Relaxed point defects in ZnMgAl2Ga2Te2Se6 (C2)

Each is one defect in a periodic cell, named by the atoms that it adds and removes. Nearby atoms may have rearranged, and its site needn't be the most stable one. Unless it was free, the lattice is the bulk crystal's, which may come from another functional.

One Al vacancy (Al7Ga8Mg4Se24Te8Zn4, charge -2, atomic moments summing to 0.6 μB), loosely relaxed in r2SCAN+rVV10:
55
Lattice="-8.2416 0 7.9882 -8.1988 0 -8.0595 -0.0214 -11.0588 8.0238" pbc="T T T"
Se -8.223 -1.301 -5.962
Mg -8.2 -5.355 -3.992
Se -8.21 -1.333 -2.133
Se -8.194 -6.763 -1.96
Ga -6.127 -2.678 -2.013
Se -12.24 -1.353 -2.01
Se -4.069 -1.35 -1.978
Zn -12.259 -5.429 -0.119
Te -10.021 -4.192 -0.065
Zn -8.226 -10.98 -0.039
Zn -4.168 -5.466 0.007
Zn -8.231 -0.014 -0.028
Te -6.341 -4.091 0.127
Se -8.206 -6.691 1.829
Ga -10.365 -2.666 1.932
Se -4.188 -1.353 1.932
Se -12.41 -1.324 1.915
Se -12.352 -6.825 2.035
Ga -2.096 -2.587 2.049
Ga -6.277 -7.99 2.062
Se -4.086 -6.847 2.102
Se -8.263 -1.336 2.073
Se -10.159 -9.459 3.902
Mg -8.264 -5.334 3.919
Se -14.272 -3.916 3.88
Se -6.065 -3.917 3.936
Mg -12.346 -10.854 3.958
Al -8.215 -10.897 3.993
Mg -4.132 -10.853 3.999
Se -6.297 -9.466 4.025
Al -12.339 -5.35 3.951
Al -4.115 -5.349 3.989
Se -10.434 -3.896 4.057
Se -2.182 -3.906 4.062
Ga -10.264 -8.098 5.905
Ga -1.955 -7.991 5.916
Se -12.339 -6.838 5.858
Se -4.146 -6.843 5.873
Ga -6.137 -2.571 5.932
Se -8.214 -1.289 5.886
Se -8.181 -6.864 6.004
Te -6.179 -9.455 7.835
Te -14.396 -9.397 7.809
Te -10.285 -3.918 7.802
Al -12.394 -11.039 7.976
Al -4.114 -11.039 7.994
Al -8.245 -5.529 7.981
Te -10.323 -9.458 8.124
Te -2.104 -9.405 8.151
Te -6.207 -3.919 8.151
Se -8.307 -6.859 9.957
Ga -6.221 -8.09 10.054
Al -8.268 -10.889 11.976
Se -10.202 -9.478 11.955
Se -6.324 -9.458 12.052

One interstitial Se atom (Al8Ga8Mg4Se25Te8Zn4, charge -2), loosely relaxed in r2SCAN+rVV10:
57
Lattice="-8.2416 0 7.9882 -8.1988 0 -8.0595 -0.0214 -11.0588 8.0238" pbc="T T T"
Se -8.429 -2.28 -5.323
Mg -8.338 -4.773 -4.193
Al -8.016 0.001 -4.044
Se -8.263 -6.631 -2.19
Ga -6.005 -2.603 -1.97
Se -8.085 -1.359 -1.991
Se -12.266 -1.33 -2.042
Se -3.967 -1.301 -1.961
Te -10.231 -3.893 -0.196
Zn -12.352 -5.429 -0.062
Al -8.233 -5.578 -0.048
Te -6.129 -4.063 0.181
Se -7.108 -10.813 1.786
Se -8.309 -6.95 1.902
Se -12.312 -1.189 1.887
Ga -6.375 -8.512 2.035
Se -12.281 -6.784 2.022
Ga -10.263 -2.454 1.965
Se -4.261 -1.239 1.957
Se -4.297 -7.087 2.132
Se -8.125 -1.291 2.074
Ga -2.423 -2.806 2.185
Se -10.031 -9.599 3.941
Mg -8.307 -5.371 3.911
Al -12.173 -5.298 3.918
Se -6.198 -3.96 3.92
Mg -12.32 -10.771 3.986
Mg -4.215 -10.734 4.043
Al -4.43 -5.603 4.015
Se -14.103 -3.942 4.025
Se -10.322 -3.802 3.978
Se -2.643 -4.14 4.17
Se -6.283 -9.316 4.494
Se -12.103 -6.823 5.732
Se -8.228 -1.263 5.836
Ga -10.089 -8.176 5.878
Ga -2.056 -8.001 5.899
Ga -6.152 -2.562 5.899
Se -4.23 -6.913 6.014
Se -8.113 -6.787 6.038
Te -14.124 -9.004 7.273
Zn -16.183 -10.622 7.511
Al -12.427 -10.891 7.876
Te -6.121 -9.348 7.88
Te -10.431 -4.002 7.861
Zn -8.113 -11.018 8.029
Al -4.076 -10.979 8.001
Zn -12.368 -5.772 8.001
Al -8.283 -5.45 8.012
Te -10.229 -9.455 8.114
Te -2.009 -9.397 8.096
Te -6.231 -3.83 8.159
Se -8.288 -6.691 10.038
Ga -6.223 -7.975 10.07
Se -10.193 -9.43 11.928
Al -8.236 -10.832 11.959
Se -6.32 -9.378 12.019

One interstitial Se atom (Al8Ga8Mg4Se25Te8Zn4, charge -1, atomic moments summing to 0.6 μB), loosely relaxed in r2SCAN+rVV10:
57
Lattice="-8.2416 0 7.9882 -8.1988 0 -8.0595 -0.0214 -11.0588 8.0238" pbc="T T T"
Se -8.395 -2.126 -5.345
Mg -8.289 -4.869 -4.155
Se -8.242 -6.67 -2.167
Ga -6.028 -2.585 -1.967
Se -12.271 -1.314 -2.031
Se -8.107 -1.337 -1.985
Se -3.971 -1.309 -1.955
Te -10.233 -3.911 -0.19
Al -8.224 -5.578 -0.041
Zn -12.352 -5.446 -0.046
Te -6.133 -4.045 0.183
Se -7.145 -10.928 1.625
Se -8.319 -6.947 1.922
Se -12.314 -1.232 1.896
Se -4.269 -1.237 1.942
Se -12.287 -6.801 2.047
Ga -10.258 -2.486 1.979
Ga -6.373 -8.456 2.078
Se -4.268 -7.036 2.14
Ga -2.4 -2.741 2.137
Se -8.127 -1.311 2.071
Se -10.039 -9.575 3.928
Al -12.203 -5.319 3.945
Mg -8.274 -5.348 3.923
Se -6.156 -3.932 3.924
Al -8.078 -11.041 3.984
Mg -12.311 -10.787 3.971
Mg -4.151 -10.779 4.034
Al -4.351 -5.53 4.005
Se -14.119 -3.923 4.02
Se -10.334 -3.833 3.995
Se -2.54 -4.053 4.149
Se -6.271 -9.376 4.393
Se -12.157 -6.848 5.78
Se -8.254 -1.293 5.802
Ga -10.111 -8.17 5.889
Ga -2.068 -7.992 5.878
Ga -6.15 -2.557 5.911
Se -4.225 -6.877 5.981
Se -8.117 -6.808 6.027
Te -14.17 -9.029 7.391
Al -12.399 -10.926 7.91
Te -6.143 -9.356 7.904
Te -10.39 -3.988 7.852
Zn -8.145 -11.023 8.049
Al -4.093 -10.97 7.99
Zn -12.356 -5.726 8.019
Al -8.264 -5.476 8.007
Te -10.245 -9.446 8.131
Te -2.047 -9.361 8.09
Te -6.231 -3.841 8.16
Se -8.292 -6.719 10.038
Ga -6.219 -7.984 10.1
Al -8.236 -10.846 11.945
Se -10.181 -9.426 11.914
Se -6.312 -9.4 12.053
Zn -8.108 -10.635 15.485

One interstitial Se atom (Al8Ga8Mg4Se25Te8Zn4, charge -3, atomic moments summing to 0.6 μB), loosely relaxed in r2SCAN+rVV10:
57
Lattice="-8.2416 0 7.9882 -8.1988 0 -8.0595 -0.0214 -11.0588 8.0238" pbc="T T T"
Se -8.482 -2.26 -5.321
Mg -8.348 -4.761 -4.217
Se -8.26 -6.598 -2.18
Ga -5.977 -2.654 -1.993
Se -8.076 -1.37 -2.004
Se -12.151 -1.253 -2.017
Se -3.947 -1.284 -1.976
Te -10.249 -3.901 -0.184
Al -8.234 -5.567 -0.024
Zn -12.392 -5.434 -0.037
Te -6.138 -4.049 0.225
Se -7.113 -10.819 1.795
Se -8.344 -6.998 1.881
Se -12.296 -1.137 1.884
Ga -6.382 -8.521 2.03
Se -12.273 -6.841 2.023
Ga -10.271 -2.439 1.964
Se -4.271 -1.203 1.962
Se -4.272 -7.155 2.118
Se -8.137 -1.274 2.08
Ga -2.47 -2.809 2.191
Se -6.217 -4.046 3.748
Se -10.016 -9.562 3.938
Mg -8.318 -5.394 3.872
Al -12.194 -5.318 3.888
Se -14.108 -3.937 3.937
Al -8.046 -11.049 3.99
Mg -12.299 -10.749 4.014
Al -4.465 -5.638 3.968
Se -10.339 -3.819 3.962
Mg -4.209 -10.703 4.057
Se -2.675 -4.168 4.157
Se -6.292 -9.297 4.499
Se -12.103 -6.814 5.733
Se -8.223 -1.271 5.841
Ga -10.069 -8.154 5.894
Ga -2.051 -7.98 5.916
Ga -6.057 -2.648 5.87
Se -4.232 -6.9 6.013
Se -8.113 -6.735 6.054
Te -14.13 -9.008 7.277
Zn -16.177 -10.647 7.503
Al -12.359 -10.842 7.856
Te -6.123 -9.352 7.879
Te -10.45 -4.021 7.879
Zn -8.116 -11.03 8.009
Al -4.068 -10.975 7.982
Zn -12.399 -5.786 8.021
Te -2.005 -9.396 8.1
Al -8.259 -5.423 8.058
Te -10.18 -9.398 8.152
Te -6.233 -3.825 8.292
Ga -6.242 -7.988 10.076
Se -8.322 -6.722 10.052
Se -10.188 -9.402 11.94
Al -8.253 -10.846 12.002
Se -6.328 -9.39 12.022

One interstitial Te atom (Al8Ga8Mg4Se24Te9Zn4, charge -2), loosely relaxed in r2SCAN+rVV10:
57
Lattice="-8.2416 0 7.9882 -8.1988 0 -8.0595 -0.0214 -11.0588 8.0238" pbc="T T T"
Se -8.248 -1.342 -5.987
Mg -8.224 -5.256 -4.1
Se -8.284 -1.455 -2.153
Se -8.157 -6.855 -2.105
Ga -6.138 -2.6 -2.076
Se -12.193 -1.442 -2.114
Se -4.009 -1.445 -2.001
Te -10.26 -3.914 -0.308
Al -12.394 -0.057 -0.175
Al -8.263 -5.571 -0.073
Zn -8.283 -0.049 -0.112
Al -4.116 -0.039 -0.075
Zn -12.289 -5.526 -0.047
Te -6.187 -3.993 0.098
Se -8.515 -6.834 1.816
Se -12.3 -1.403 1.846
Ga -10.26 -2.647 1.928
Se -4.178 -1.344 1.922
Se -12.318 -6.873 2.05
Se -3.809 -6.723 2.005
Ga -2.092 -2.604 2.007
Se -8.19 -1.341 2.011
Te -6.165 -9.658 2.172
Ga -6.166 -7.259 3.269
Mg -8.185 -5.357 3.847
Mg -12.272 -10.862 3.933
Se -10.074 -9.498 3.928
Al -12.299 -5.359 3.919
Al -4.05 -5.331 3.888
Se -14.247 -3.934 3.888
Se -6.013 -3.88 3.877
Al -8.07 -10.898 4.007
Mg -4.189 -10.891 3.955
Se -10.372 -3.931 3.967
Se -2.16 -3.839 4.07
Se -6.25 -9.693 5.001
Se -12.321 -6.829 5.829
Se -8.273 -1.453 5.773
Ga -10.25 -8.118 5.904
Ga -2.018 -8.119 5.919
Se -4.056 -6.797 5.864
Ga -6.115 -2.598 5.878
Se -8.21 -6.839 6.014
Te -14.422 -9.542 7.292
Te -10.231 -3.871 7.735
Te -6.208 -9.48 7.943
Zn -12.28 -5.484 7.947
Zn -8.241 -0.086 7.859
Al -8.256 -5.533 7.994
Te -10.371 -9.497 8.106
Te -2.084 -9.507 8.132
Te -6.19 -3.946 8.114
Se -8.304 -6.871 9.972
Ga -6.222 -8.126 10.135
Se -10.192 -9.53 11.934
Al -8.246 -10.948 11.966
Se -6.3 -9.502 12.132

One interstitial Te atom (Al8Ga8Mg4Se24Te9Zn4, charge -1, atomic moments summing to 0.6 μB), loosely relaxed in r2SCAN+rVV10:
57
Lattice="-8.2416 0 7.9882 -8.1988 0 -8.0595 -0.0214 -11.0588 8.0238" pbc="T T T"
Se -8.261 -1.34 -5.987
Mg -8.198 -5.274 -4.073
Se -8.139 -6.877 -2.069
Ga -6.134 -2.586 -2.08
Se -12.174 -1.487 -2.135
Se -8.265 -1.414 -2.148
Se -4.024 -1.395 -2.004
Te -10.234 -3.981 -0.268
Al -12.354 -0.082 -0.211
Al -8.204 -5.577 -0.053
Zn -8.266 -0.028 -0.091
Al -4.112 -0.016 -0.059
Zn -12.316 -5.54 -0.037
Te -6.179 -3.957 0.118
Se -12.282 -1.403 1.828
Se -8.415 -6.788 1.941
Ga -10.25 -2.643 1.925
Se -4.19 -1.354 1.918
Ga -2.099 -2.599 2.007
Se -8.175 -1.355 2.009
Te -6.171 -9.755 2.053
Se -12.328 -6.871 2.064
Se -3.922 -6.715 2.079
Ga -6.178 -7.388 3.011
Mg -12.27 -10.882 3.93
Mg -4.185 -10.866 3.937
Se -10.093 -9.481 3.915
Al -12.324 -5.35 3.929
Se -14.257 -3.914 3.886
Se -6.012 -3.943 3.906
Al -8.098 -10.877 4.005
Mg -8.255 -5.259 3.96
Al -4.001 -5.291 3.972
Se -10.425 -3.886 3.985
Se -2.122 -3.834 4.079
Se -6.268 -9.566 4.913
Se -12.328 -6.836 5.834
Se -8.276 -1.479 5.767
Ga -10.246 -8.115 5.9
Ga -2.016 -8.124 5.921
Se -4.068 -6.81 5.872
Ga -6.113 -2.612 5.89
Se -8.199 -6.83 6.019
Te -14.399 -9.584 7.209
Te -10.26 -3.918 7.764
Zn -8.254 -0.096 7.834
Te -6.198 -9.454 7.917
Zn -12.325 -5.497 7.939
Al -8.242 -5.531 8.009
Te -10.369 -9.483 8.107
Te -2.064 -9.49 8.137
Te -6.189 -3.932 8.142
Se -8.316 -6.872 9.983
Ga -6.232 -8.131 10.123
Se -10.184 -9.521 11.93
Al -8.253 -10.964 11.961
Se -6.3 -9.524 12.103

One interstitial Mg atom (Al8Ga8Mg5Se24Te8Zn4, charge +2), loosely relaxed in r2SCAN+rVV10:
57
Lattice="-8.2416 0 7.9882 -8.1988 0 -8.0595 -0.0214 -11.0588 8.0238" pbc="T T T"
Se -8.339 -1.198 -5.97
Mg -8.324 -5.388 -4.018
Se -8.242 -1.313 -2.142
Se -8.125 -6.894 -1.987
Ga -6.14 -2.507 -1.972
Se -12.243 -1.353 -2.041
Se -4.032 -1.353 -1.995
Te -10.245 -3.913 -0.239
Zn -12.196 -5.618 -0.055
Al -8.212 -5.54 -0.027
Zn -4.12 -5.509 -0.022
Al -4.116 -0.003 -0.015
Te -6.19 -3.92 0.18
Se -8.299 -6.876 1.945
Ga -6.204 -8.076 2.023
Ga -2.189 -2.651 2.043
Ga -10.211 -2.648 2.007
Se -4.197 -1.337 1.964
Se -12.241 -1.204 1.954
Se -12.319 -6.876 2.054
Se -4.1 -6.853 2.076
Mg -14.408 -2.517 2.07
Se -8.191 -1.317 2.058
Se -10.175 -9.426 3.913
Se -6.061 -3.928 3.9
Mg -12.339 -10.819 3.951
Al -8.24 -10.814 4.048
Se -6.301 -9.426 4.029
Al -12.263 -5.425 3.955
Al -4.132 -5.374 3.985
Mg -8.23 -5.322 3.983
Se -10.412 -3.911 4.036
Mg -4.098 -10.724 4.108
Se -14.308 -4.052 4.075
Se -2.214 -3.911 4.077
Ga -6.147 -2.504 5.826
Ga -10.27 -8.113 5.927
Se -12.354 -6.854 5.873
Se -4.11 -6.868 5.887
Se -8.258 -1.325 5.854
Ga -2.013 -8.102 5.96
Se -8.187 -6.896 6.009
Te -14.391 -9.428 7.786
Te -6.168 -9.448 7.816
Te -10.278 -3.906 7.786
Al -12.353 -11.001 7.894
Te -6.173 -4.093 7.936
Zn -8.247 -11.027 7.989
Al -8.333 -5.6 7.989
Te -10.318 -9.436 8.15
Te -2.114 -9.439 8.179
Ga -6.223 -8.126 10.045
Se -8.303 -6.881 9.974
Se -10.155 -9.421 11.937
Al -8.241 -10.876 11.979
Se -6.316 -9.44 12.06
Zn -8.281 -10.966 15.89

One interstitial Mg atom (Al8Ga8Mg5Se24Te8Zn4, charge +1, atomic moments summing to 0.6 μB), loosely relaxed in r2SCAN+rVV10:
57
Lattice="-8.2416 0 7.9882 -8.1988 0 -8.0595 -0.0214 -11.0588 8.0238" pbc="T T T"
Se -8.293 -1.163 -5.969
Mg -8.365 -5.384 -3.992
Se -8.22 -1.266 -2.144
Se -8.13 -6.942 -1.998
Ga -6.147 -2.505 -1.972
Se -12.264 -1.322 -2.044
Se -4.058 -1.318 -2.001
Te -10.265 -3.914 -0.36
Zn -12.205 -5.608 -0.092
Al -8.25 -5.535 -0.072
Al -4.12 -0.013 0.014
Te -6.206 -3.935 0.175
Se -8.301 -6.845 1.932
Se -12.22 -1.235 1.946
Ga -6.205 -8.055 2.016
Ga -10.129 -2.745 2.011
Ga -2.156 -2.744 2.043
Se -4.199 -1.365 1.957
Se -12.322 -6.832 2.052
Se -4.107 -6.824 2.085
Mg -14.394 -2.507 2.076
Se -8.125 -1.277 2.057
Mg -12.334 -10.829 3.91
Se -10.169 -9.427 3.913
Se -6.081 -3.953 3.918
Al -8.202 -10.787 4.02
Se -6.273 -9.384 4.039
Al -12.259 -5.428 4.002
Al -4.136 -5.386 4.037
Mg -8.271 -5.329 4.012
Mg -4.092 -10.731 4.059
Se -14.323 -4.059 4.083
Se -10.431 -3.924 4.162
Se -2.25 -3.927 4.203
Ga -6.15 -2.505 5.828
Ga -10.285 -8.12 5.93
Se -12.401 -6.915 5.876
Se -4.158 -6.935 5.894
Se -8.235 -1.283 5.852
Ga -2.036 -8.126 5.963
Se -8.18 -6.939 6.008
Te -10.312 -3.913 7.658
Te -14.372 -9.411 7.781
Te -6.151 -9.427 7.818
Al -12.351 -11.008 7.926
Zn -12.362 -5.518 7.943
Te -6.203 -4.092 7.936
Zn -8.223 -11.004 8.012
Al -8.379 -5.589 7.951
Te -10.313 -9.435 8.156
Te -2.11 -9.449 8.188
Ga -6.217 -8.1 10.047
Se -8.301 -6.845 9.966
Se -10.145 -9.423 11.93
Al -8.204 -10.852 11.956
Se -6.288 -9.405 12.071
Zn -8.25 -10.95 15.915

One interstitial Zn atom (Al8Ga8Mg4Se24Te8Zn5, charge +2), relaxed in r2SCAN+rVV10:
57
Lattice="-8.2416 0 7.9882 -8.1988 0 -8.0595 -0.0214 -11.0588 8.0238" pbc="T T T"
Se -8.237 -1.234 -5.974
Mg -8.31 -5.376 -4.028
Se -8.24 -1.309 -2.146
Se -8.131 -6.883 -1.991
Ga -6.139 -2.499 -1.993
Se -12.248 -1.351 -2.032
Se -4.028 -1.354 -2
Te -10.254 -3.906 -0.236
Zn -12.202 -5.612 -0.052
Al -8.215 -5.529 -0.028
Zn -4.115 -5.503 -0.024
Al -4.105 -0.011 -0.015
Te -6.186 -3.913 0.162
Se -8.298 -6.863 1.944
Ga -6.203 -8.067 2.021
Se -12.322 -6.883 2.049
Zn -14.406 -2.571 2.026
Ga -10.258 -2.64 2.011
Ga -2.137 -2.645 2.045
Se -4.153 -1.342 1.967
Se -12.336 -1.24 1.953
Se -4.101 -6.839 2.077
Se -8.23 -1.319 2.061
Se -10.158 -9.442 3.909
Al -12.275 -5.418 3.94
Se -6.065 -3.926 3.93
Mg -12.331 -10.824 3.953
Al -8.207 -10.821 4.04
Se -6.295 -9.399 4.039
Al -4.128 -5.364 3.99
Mg -8.237 -5.317 3.988
Se -14.308 -4.003 4.012
Se -10.425 -3.91 4.035
Mg -4.117 -10.736 4.096
Se -2.202 -3.906 4.079
Ga -10.269 -8.118 5.924
Se -4.114 -6.863 5.891
Se -12.354 -6.847 5.865
Ga -6.154 -2.493 5.851
Se -8.265 -1.322 5.864
Ga -2.015 -8.105 5.966
Se -8.183 -6.895 6.016
Te -6.166 -9.465 7.822
Te -14.39 -9.404 7.775
Te -10.27 -3.905 7.788
Al -12.379 -11.005 7.904
Zn -8.255 -11.03 7.991
Al -8.334 -5.604 8.001
Te -6.177 -4.074 7.977
Te -10.331 -9.446 8.155
Te -2.103 -9.448 8.186
Ga -6.226 -8.137 10.046
Se -8.308 -6.895 9.98
Se -10.169 -9.428 11.94
Al -8.252 -10.879 11.983
Se -6.318 -9.457 12.058
Zn -8.257 -10.97 15.904

One interstitial Zn atom (Al8Ga8Mg4Se24Te8Zn5, charge +1, atomic moments summing to 0.6 μB), relaxed in r2SCAN+rVV10:
57
Lattice="-8.2416 0 7.9882 -8.1988 0 -8.0595 -0.0214 -11.0588 8.0238" pbc="T T T"
Se -8.19 -1.191 -5.968
Mg -8.353 -5.366 -4.005
Se -8.219 -1.265 -2.154
Se -8.137 -6.927 -2.005
Ga -6.145 -2.496 -2.001
Se -12.271 -1.32 -2.036
Se -4.051 -1.319 -2.005
Te -10.272 -3.907 -0.35
Zn -12.21 -5.603 -0.077
Al -8.25 -5.526 -0.075
Al -4.111 -0.022 0.017
Te -6.202 -3.928 0.145
Se -8.3 -6.831 1.931
Se -12.316 -1.261 1.946
Ga -6.201 -8.04 2.013
Ga -10.19 -2.731 2.011
Ga -2.103 -2.75 2.046
Zn -14.395 -2.545 2.037
Se -4.159 -1.376 1.959
Se -12.32 -6.845 2.053
Se -4.104 -6.809 2.087
Se -8.173 -1.29 2.059
Mg -12.326 -10.838 3.909
Se -10.152 -9.442 3.908
Se -6.084 -3.955 3.949
Al -8.168 -10.788 4.014
Se -6.265 -9.352 4.047
Al -12.269 -5.418 3.984
Al -4.133 -5.382 4.047
Mg -8.274 -5.329 4.02
Se -14.32 -4.009 4.017
Mg -4.111 -10.738 4.054
Se -10.437 -3.919 4.151
Se -2.246 -3.928 4.215
Ga -10.283 -8.127 5.927
Se -12.399 -6.906 5.863
Se -4.161 -6.93 5.908
Ga -6.158 -2.498 5.851
Se -8.243 -1.282 5.863
Ga -2.038 -8.128 5.967
Se -8.175 -6.94 6.019
Te -10.307 -3.917 7.652
Te -14.374 -9.385 7.772
Te -6.15 -9.443 7.827
Zn -16.427 -10.958 7.873
Al -12.379 -11.008 7.931
Zn -12.359 -5.514 7.938
Zn -8.227 -11.015 8.01
Al -8.378 -5.589 7.965
Te -6.202 -4.069 7.982
Te -2.099 -9.46 8.194
Te -10.322 -9.449 8.159
Ga -6.22 -8.107 10.049
Se -8.307 -6.856 9.972
Se -10.157 -9.43 11.931
Al -8.217 -10.861 11.959
Se -6.291 -9.424 12.065

One interstitial Ga atom (Al8Ga9Mg4Se24Te8Zn4, charge +3), loosely relaxed in r2SCAN+rVV10:
57
Lattice="-8.2416 0 7.9882 -8.1988 0 -8.0595 -0.0214 -11.0588 8.0238" pbc="T T T"
Se -8.206 -1.22 -6.01
Se -8.251 -1.284 -2.183
Se -12.242 -1.331 -2.057
Se -8.124 -6.862 -2.017
Ga -6.142 -2.433 -2.008
Se -4.016 -1.335 -2.032
Te -10.25 -3.871 -0.276
Zn -12.151 -5.61 -0.072
Al -8.209 -5.501 -0.059
Te -6.174 -3.888 0.113
Se -8.301 -6.832 1.913
Se -4.132 -1.325 1.945
Se -12.369 -1.234 1.927
Ga -6.205 -8.03 1.988
Se -12.319 -6.878 2.012
Ga -10.233 -2.659 1.989
Ga -2.152 -2.669 2.01
Ga -14.408 -2.578 1.982
Se -8.245 -1.296 2.031
Se -4.102 -6.81 2.06
Mg -12.324 -10.797 3.926
Se -10.149 -9.418 3.875
Al -12.239 -5.424 3.897
Se -6.074 -3.91 3.915
Al -8.188 -10.775 4.031
Se -6.29 -9.351 4.016
Mg -0.147 -5.379 4.003
Mg -8.24 -5.309 3.973
Al -4.13 -5.34 3.973
Se -14.311 -3.976 3.965
Se -10.424 -3.887 4.026
Mg -4.125 -10.685 4.101
Se -2.204 -3.876 4.066
Se -12.362 -6.826 5.831
Ga -6.157 -2.425 5.787
Se -8.282 -1.302 5.821
Ga -10.272 -8.103 5.9
Ga -2.011 -8.088 5.945
Se -4.115 -6.845 5.874
Se -8.176 -6.886 6.004
Te -14.393 -9.358 7.732
Te -10.266 -3.89 7.744
Te -6.167 -9.457 7.781
Al -12.398 -10.962 7.855
Zn -12.355 -5.495 7.938
Te -6.169 -4.057 7.934
Al -4.125 -11.055 7.984
Zn -8.262 -11.009 7.96
Al -8.363 -5.607 7.989
Te -10.334 -9.429 8.14
Te -2.101 -9.433 8.172
Ga -6.224 -8.141 10.009
Se -8.304 -6.89 9.959
Al -8.258 -10.846 11.945
Se -10.175 -9.396 11.907
Se -6.316 -9.437 12.033
Zn -8.253 -10.912 15.809

One interstitial Ga atom (Al8Ga9Mg4Se24Te8Zn4, charge +1), relaxed in r2SCAN+rVV10:
57
Lattice="-8.2416 0 7.9882 -8.1988 0 -8.0595 -0.0214 -11.0588 8.0238" pbc="T T T"
Se -8.205 -1.332 -5.933
Mg -8.245 -5.333 -4.058
Se -8.33 -1.301 -2.159
Ga -6.322 -2.648 -2.071
Se -12.196 -1.353 -2.052
Se -8.141 -6.898 -2.021
Se -4.333 -1.237 -1.959
Te -10.275 -3.972 -0.321
Al -12.34 -0.02 -0.079
Al -8.237 -5.567 -0.047
Zn -4.124 -5.487 -0.032
Zn -8.206 -10.985 0.08
Te -6.225 -3.933 0.163
Ga -10.304 -2.582 1.848
Se -8.298 -6.91 1.917
Se -12.404 -1.37 1.898
Ga -6.202 -8.106 1.994
Se -12.381 -6.879 2.04
Ga -2.107 -2.569 2.024
Se -4.199 -1.352 1.987
Se -8.207 -1.332 2.037
Se -4.12 -6.839 2.062
Se -10.396 -4.154 3.802
Mg -4.142 -10.752 3.916
Se -10.195 -9.427 3.911
Se -14.313 -3.925 3.891
Se -6.043 -3.927 3.923
Al -8.264 -10.866 3.966
Mg -12.37 -10.811 3.962
Se -6.328 -9.429 4.011
Al -12.453 -5.444 3.963
Mg -8.126 -5.414 3.974
Al -4.112 -5.373 3.973
Se -2.198 -3.926 4.017
Ga -10.33 -1.685 4.679
Ga -10.285 -8.116 5.932
Se -12.383 -6.862 5.891
Se -4.148 -6.853 5.884
Se -8.022 -1.211 5.947
Ga -2.047 -8.078 5.958
Se -8.196 -6.896 6.035
Ga -6.024 -2.647 5.954
Te -14.378 -9.445 7.766
Te -6.205 -9.423 7.791
Te -10.302 -3.87 7.75
Zn -8.257 -11.032 7.957
Al -8.276 -5.508 7.969
Zn -4.16 -5.543 7.998
Al -4.193 -11.018 8.096
Te -10.339 -9.459 8.156
Te -2.122 -9.465 8.161
Te -6.215 -3.93 8.186
Se -8.358 -6.851 9.937
Ga -6.284 -8.095 10.01
Al -8.285 -10.849 11.947
Se -10.193 -9.361 11.913
Se -6.354 -9.429 12.019

One interstitial Ga atom (Al8Ga9Mg4Se24Te8Zn4, charge +2, atomic moments summing to 0.7 μB), relaxed in r2SCAN+rVV10:
57
Lattice="-8.2416 0 7.9882 -8.1988 0 -8.0595 -0.0214 -11.0588 8.0238" pbc="T T T"
Se -8.197 -1.311 -5.958
Mg -8.238 -5.319 -4.096
Se -8.334 -1.291 -2.163
Se -8.153 -6.878 -2.056
Ga -6.332 -2.64 -2.106
Se -12.187 -1.336 -2.073
Se -4.316 -1.212 -2.039
Te -10.272 -3.925 -0.286
Al -8.256 -5.556 -0.073
Zn -4.27 -5.574 -0.06
Al -12.337 0.001 -0.098
Zn -8.218 -10.928 0.076
Te -6.248 -3.905 0.135
Se -8.311 -6.908 1.886
Ga -10.312 -2.517 1.877
Se -12.413 -1.352 1.882
Se -4.224 -1.336 1.938
Ga -6.213 -8.107 1.99
Se -12.357 -6.853 2.012
Se -8.218 -1.314 2.043
Se -4.123 -6.851 2.053
Ga -2.115 -2.476 2.094
Se -10.403 -4.074 3.823
Mg -12.368 -10.802 3.936
Mg -4.168 -10.749 3.861
Se -10.194 -9.42 3.878
Al -12.461 -5.422 3.931
Mg -8.124 -5.39 3.911
Se -14.313 -3.901 3.855
Se -6.039 -3.904 3.876
Al -8.264 -10.853 3.965
Se -6.339 -9.415 4.012
Al -4.115 -5.36 3.953
Se -2.196 -3.91 4.016
Se -12.382 -6.856 5.843
Ga -10.266 -2.406 5.761
Ga -10.285 -8.123 5.903
Ga -2.052 -8.071 5.921
Se -4.146 -6.832 5.868
Ga -5.997 -2.644 5.909
Se -7.986 -1.145 5.888
Se -8.198 -6.886 5.961
Te -14.38 -9.424 7.746
Te -6.204 -9.415 7.77
Al -8.173 -5.573 7.924
Te -10.328 -4.033 7.926
Zn -8.265 -11.016 7.955
Al -4.182 -10.989 8.046
Zn -4.142 -5.511 7.975
Te -10.34 -9.434 8.142
Te -2.132 -9.427 8.143
Te -6.215 -3.9 8.151
Se -8.341 -6.863 9.91
Ga -6.255 -8.088 9.996
Al -8.254 -10.809 11.898
Se -10.212 -9.441 11.919
Se -6.335 -9.404 12.012
